Relaxed structures from a DFT study of CHCHCHCHCH adsorbed on Rh(111) precovered with 3.0 I per nm²

They can include metastable forms and reference structures, such as a clean host or a free molecule. Learned potentials proposed many of the starting structures, and made any amorphous part.

A slab (C5H5I3Rh64), relaxed in rev-vdW-DF2 with the first 32 atoms held:
77
Lattice="10.7803 0 0 -5.3901 9.336 0 0 0 22.5" pbc="T T F"
Rh 0 1.556 6
Rh 2.695 1.556 6
Rh 5.39 1.556 6
Rh 8.085 1.556 6
Rh -1.347 3.89 6
Rh 1.347 3.89 6
Rh 4.043 3.89 6
Rh 6.738 3.89 6
Rh -2.695 6.224 6
Rh 0 6.224 6
Rh 2.695 6.224 6
Rh 5.39 6.224 6
Rh -4.043 8.558 6
Rh -1.348 8.558 6
Rh 1.348 8.558 6
Rh 4.043 8.558 6
Rh 1.347 0.778 8.2
Rh 4.043 0.778 8.2
Rh 6.738 0.778 8.2
Rh 9.433 0.778 8.2
Rh 0 3.112 8.2
Rh 2.695 3.112 8.2
Rh 5.39 3.112 8.2
Rh 8.085 3.112 8.2
Rh -1.347 5.446 8.2
Rh 1.347 5.446 8.2
Rh 4.043 5.446 8.2
Rh 6.738 5.446 8.2
Rh -2.695 7.78 8.2
Rh 0 7.78 8.2
Rh 2.695 7.78 8.2
Rh 5.39 7.78 8.2
Rh 0.006 9.334 10.347
Rh 10.777 0.003 10.363
Rh 1.346 2.341 10.36
Rh 4.045 2.336 10.366
Rh 6.733 2.328 10.373
Rh 9.424 2.337 10.36
Rh -2.699 4.674 10.36
Rh 0.003 4.684 10.41
Rh 2.688 4.675 10.369
Rh 5.383 4.671 10.407
Rh -4.045 7.004 10.359
Rh -1.344 7.011 10.374
Rh 1.34 7.01 10.377
Rh 4.03 7.002 10.373
Rh -2.687 9.334 10.387
Rh 2.691 9.325 10.419
Rh 2.672 1.538 12.532
Rh -0.006 1.56 12.517
Rh 5.389 1.551 12.542
Rh -1.333 3.898 12.548
Rh 1.315 3.897 12.542
Rh -2.716 6.218 12.511
Rh -4.013 8.578 12.532
Rh 8.099 1.533 12.553
Rh 4.053 3.921 12.557
Rh 6.699 3.9 12.557
Rh 5.389 6.198 12.561
Rh 2.679 6.25 12.609
Rh -1.384 8.574 12.584
Rh 4.049 8.588 12.551
Rh -0.06 6.185 12.674
Rh 1.391 8.555 12.786
C -0.001 9.214 14.084
C 1.894 7.189 14.238
H 5.465 0.876 14.596
I 2.721 3.051 14.737
I 8.077 3.129 14.738
C 0.758 6.38 14.656
C -0.587 6.856 14.732
I 5.546 7.78 14.75
C -0.922 8.272 14.653
H 2.644 7.474 14.992
H 0.969 5.437 15.174
H -1.32 6.207 15.221
H -1.722 8.627 15.314

A slab (C5H5I3Rh64), relaxed in rev-vdW-DF2 with the first 32 atoms held:
77
Lattice="10.7803 0 0 -5.3901 9.336 0 0 0 22.5" pbc="T T F"
Rh 0 1.556 6
Rh 2.695 1.556 6
Rh 5.39 1.556 6
Rh 8.085 1.556 6
Rh -1.347 3.89 6
Rh 1.347 3.89 6
Rh 4.043 3.89 6
Rh 6.738 3.89 6
Rh -2.695 6.224 6
Rh 0 6.224 6
Rh 2.695 6.224 6
Rh 5.39 6.224 6
Rh -4.043 8.558 6
Rh -1.348 8.558 6
Rh 1.348 8.558 6
Rh 4.043 8.558 6
Rh 1.347 0.778 8.2
Rh 4.043 0.778 8.2
Rh 6.738 0.778 8.2
Rh 9.433 0.778 8.2
Rh 0 3.112 8.2
Rh 2.695 3.112 8.2
Rh 5.39 3.112 8.2
Rh 8.085 3.112 8.2
Rh -1.347 5.446 8.2
Rh 1.347 5.446 8.2
Rh 4.043 5.446 8.2
Rh 6.738 5.446 8.2
Rh -2.695 7.78 8.2
Rh 0 7.78 8.2
Rh 2.695 7.78 8.2
Rh 5.39 7.78 8.2
Rh 2.696 0.001 10.36
Rh 5.396 0.001 10.39
Rh 8.083 0.006 10.369
Rh 10.775 0.002 10.368
Rh 1.352 2.348 10.359
Rh 4.06 2.343 10.372
Rh 6.739 2.339 10.361
Rh 9.422 2.339 10.374
Rh -0.002 4.678 10.361
Rh 2.699 4.676 10.378
Rh 5.39 4.668 10.374
Rh 8.081 4.663 10.393
Rh -1.342 7 10.374
Rh 1.351 7.027 10.422
Rh 4.035 7.003 10.37
Rh 6.732 6.995 10.377
Rh 0.044 1.563 12.494
Rh 2.688 1.572 12.51
Rh -1.339 3.894 12.542
Rh 5.409 6.231 12.547
Rh 2.683 6.251 12.543
Rh -4.083 8.59 12.546
Rh -1.363 8.565 12.54
Rh 5.337 1.539 12.555
Rh 6.749 3.828 12.643
Rh 1.358 3.872 12.569
Rh 4.04 3.852 12.551
Rh -2.719 6.191 12.551
Rh 0.005 6.237 12.572
Rh 4.035 8.598 12.6
Rh 8.165 1.58 12.719
Rh 1.306 8.559 12.684
C 8.704 0.271 14.204
C 7.124 2.543 14.191
C 6.006 1.661 14.556
C 6.226 0.231 14.741
I 4.104 5.427 14.729
I -2.815 7.798 14.736
C 2.106 8.921 14.657
I 0.006 4.627 14.759
H 9.47 0.557 14.945
H 7.674 3.077 14.987
H 5.19 2.082 15.162
H 2.217 7.987 15.223
H 0.03 9.015 15.232

A slab (C5H5I3Rh64), relaxed in rev-vdW-DF2 with the first 32 atoms held:
77
Lattice="10.7803 0 0 -5.3901 9.336 0 0 0 22.5" pbc="T T F"
Rh 0 1.556 6
Rh 2.695 1.556 6
Rh 5.39 1.556 6
Rh 8.085 1.556 6
Rh -1.347 3.89 6
Rh 1.347 3.89 6
Rh 4.043 3.89 6
Rh 6.738 3.89 6
Rh -2.695 6.224 6
Rh 0 6.224 6
Rh 2.695 6.224 6
Rh 5.39 6.224 6
Rh -4.043 8.558 6
Rh -1.348 8.558 6
Rh 1.348 8.558 6
Rh 4.043 8.558 6
Rh 1.347 0.778 8.2
Rh 4.043 0.778 8.2
Rh 6.738 0.778 8.2
Rh 9.433 0.778 8.2
Rh 0 3.112 8.2
Rh 2.695 3.112 8.2
Rh 5.39 3.112 8.2
Rh 8.085 3.112 8.2
Rh -1.347 5.446 8.2
Rh 1.347 5.446 8.2
Rh 4.043 5.446 8.2
Rh 6.738 5.446 8.2
Rh -2.695 7.78 8.2
Rh 0 7.78 8.2
Rh 2.695 7.78 8.2
Rh 5.39 7.78 8.2
Rh 0.003 9.333 10.345
Rh 0 0.011 10.359
Rh 2.708 0.001 10.38
Rh 1.346 2.339 10.372
Rh 4.045 2.335 10.368
Rh 6.735 2.336 10.391
Rh 9.427 2.34 10.36
Rh -2.691 4.673 10.372
Rh 0.003 4.687 10.414
Rh 2.682 4.671 10.363
Rh 5.38 4.667 10.374
Rh -4.041 7.005 10.36
Rh -1.343 7.006 10.398
Rh 1.341 7.01 10.372
Rh 4.035 7.005 10.368
Rh 2.678 9.335 10.385
Rh 2.674 1.527 12.543
Rh 5.399 1.554 12.544
Rh 1.333 3.908 12.535
Rh 4.048 3.915 12.539
Rh 6.714 3.866 12.549
Rh -2.71 6.24 12.54
Rh 5.35 6.262 12.544
Rh -4.05 8.578 12.515
Rh 4.073 8.565 12.498
Rh 0 1.535 12.568
Rh 8.078 1.558 12.554
Rh -1.349 3.897 12.566
Rh 2.697 6.263 12.59
Rh -1.387 8.569 12.606
Rh -0.039 6.194 12.704
Rh 1.402 8.566 12.758
C 0.02 9.226 14.071
C 2.003 7.264 14.218
H 5.48 0.888 14.586
I 2.784 3.054 14.741
I 6.62 5.479 14.735
C 0.896 6.429 14.664
C -0.858 8.258 14.666
I 9.423 2.284 14.758
C -0.463 6.858 14.764
H 2.777 7.564 14.943
H 1.143 5.495 15.183
H -1.154 6.19 15.284
H -1.655 8.594 15.341

A slab (C5H5I3Rh64), relaxed in rev-vdW-DF2 with the first 32 atoms held:
77
Lattice="10.7803 0 0 -5.3901 9.336 0 0 0 22.5" pbc="T T F"
Rh 0 1.556 6
Rh 2.695 1.556 6
Rh 5.39 1.556 6
Rh 8.085 1.556 6
Rh -1.347 3.89 6
Rh 1.347 3.89 6
Rh 4.043 3.89 6
Rh 6.738 3.89 6
Rh -2.695 6.224 6
Rh 0 6.224 6
Rh 2.695 6.224 6
Rh 5.39 6.224 6
Rh -4.043 8.558 6
Rh -1.348 8.558 6
Rh 1.348 8.558 6
Rh 4.043 8.558 6
Rh 1.347 0.778 8.2
Rh 4.043 0.778 8.2
Rh 6.738 0.778 8.2
Rh 9.433 0.778 8.2
Rh 0 3.112 8.2
Rh 2.695 3.112 8.2
Rh 5.39 3.112 8.2
Rh 8.085 3.112 8.2
Rh -1.347 5.446 8.2
Rh 1.347 5.446 8.2
Rh 4.043 5.446 8.2
Rh 6.738 5.446 8.2
Rh -2.695 7.78 8.2
Rh 0 7.78 8.2
Rh 2.695 7.78 8.2
Rh 5.39 7.78 8.2
Rh 0.003 9.333 10.348
Rh 10.776 0.004 10.36
Rh -1.348 2.335 10.372
Rh 1.34 2.34 10.372
Rh 4.042 2.333 10.364
Rh 6.735 2.326 10.37
Rh -2.696 4.673 10.359
Rh 0.004 4.684 10.412
Rh 2.686 4.675 10.364
Rh 5.383 4.665 10.381
Rh -4.04 7.01 10.361
Rh -1.339 7.013 10.375
Rh 1.341 7.011 10.377
Rh 4.026 7.009 10.366
Rh -2.687 9.335 10.39
Rh 2.683 9.332 10.411
Rh 2.691 1.546 12.527
Rh 8.08 1.545 12.545
Rh 5.389 1.553 12.538
Rh 1.319 3.899 12.544
Rh 4.058 3.934 12.549
Rh -2.731 6.228 12.511
Rh 5.39 6.215 12.508
Rh 4.056 8.556 12.544
Rh -0.004 1.559 12.559
Rh -1.337 3.906 12.551
Rh 6.694 3.916 12.551
Rh 2.702 6.253 12.608
Rh -4.026 8.536 12.564
Rh -1.384 8.566 12.594
Rh -0.051 6.185 12.681
Rh 1.393 8.552 12.781
C 0.002 9.204 14.083
C 1.933 7.207 14.236
H 5.459 0.868 14.591
I 2.787 3.09 14.737
I 8.032 3.173 14.733
C 0.805 6.385 14.656
C -0.547 6.843 14.74
C -0.904 8.252 14.661
I -5.348 9.269 14.764
H 2.692 7.491 14.981
H 1.027 5.443 15.171
H -1.266 6.183 15.235
H -1.704 8.597 15.328

A slab (I3Rh64), relaxed in rev-vdW-DF2 with the first 32 atoms held:
67
Lattice="10.7803 0 0 -5.3901 9.336 0 0 0 22.5" pbc="T T F"
Rh 0 1.556 6
Rh 2.695 1.556 6
Rh 5.39 1.556 6
Rh 8.085 1.556 6
Rh -1.347 3.89 6
Rh 1.347 3.89 6
Rh 4.043 3.89 6
Rh 6.738 3.89 6
Rh -2.695 6.224 6
Rh 0 6.224 6
Rh 2.695 6.224 6
Rh 5.39 6.224 6
Rh -4.043 8.558 6
Rh -1.348 8.558 6
Rh 1.348 8.558 6
Rh 4.043 8.558 6
Rh 1.347 0.778 8.2
Rh 4.043 0.778 8.2
Rh 6.738 0.778 8.2
Rh 9.433 0.778 8.2
Rh 0 3.112 8.2
Rh 2.695 3.112 8.2
Rh 5.39 3.112 8.2
Rh 8.085 3.112 8.2
Rh -1.347 5.446 8.2
Rh 1.347 5.446 8.2
Rh 4.043 5.446 8.2
Rh 6.738 5.446 8.2
Rh -2.695 7.78 8.2
Rh 0 7.78 8.2
Rh 2.695 7.78 8.2
Rh 5.39 7.78 8.2
Rh 2.685 0.009 10.388
Rh 5.386 0.009 10.361
Rh 8.091 0.009 10.389
Rh 10.776 0.004 10.37
Rh -1.345 2.332 10.382
Rh 1.336 2.334 10.386
Rh 4.033 2.336 10.365
Rh 6.74 2.336 10.367
Rh -0.002 4.657 10.391
Rh 2.689 4.667 10.365
Rh 5.389 4.667 10.384
Rh 8.084 4.666 10.367
Rh -4.043 7.01 10.365
Rh -1.353 7.002 10.355
Rh 1.345 7.004 10.354
Rh 4.036 7.009 10.368
Rh 5.385 1.524 12.526
Rh 4.066 3.922 12.549
Rh -2.688 6.249 12.524
Rh -0.006 6.243 12.523
Rh 5.385 6.218 12.51
Rh 2.675 6.251 12.523
Rh -1.334 8.544 12.525
Rh 1.325 8.546 12.525
Rh 2.721 1.522 12.556
Rh 8.053 1.526 12.56
Rh -0.006 1.554 12.573
Rh -1.327 3.927 12.566
Rh 1.309 3.93 12.568
Rh 6.697 3.926 12.552
Rh -4.01 8.534 12.576
Rh 4.003 8.536 12.571
I 2.723 3.163 14.704
I 8.027 3.162 14.706
I 5.389 9.222 14.733
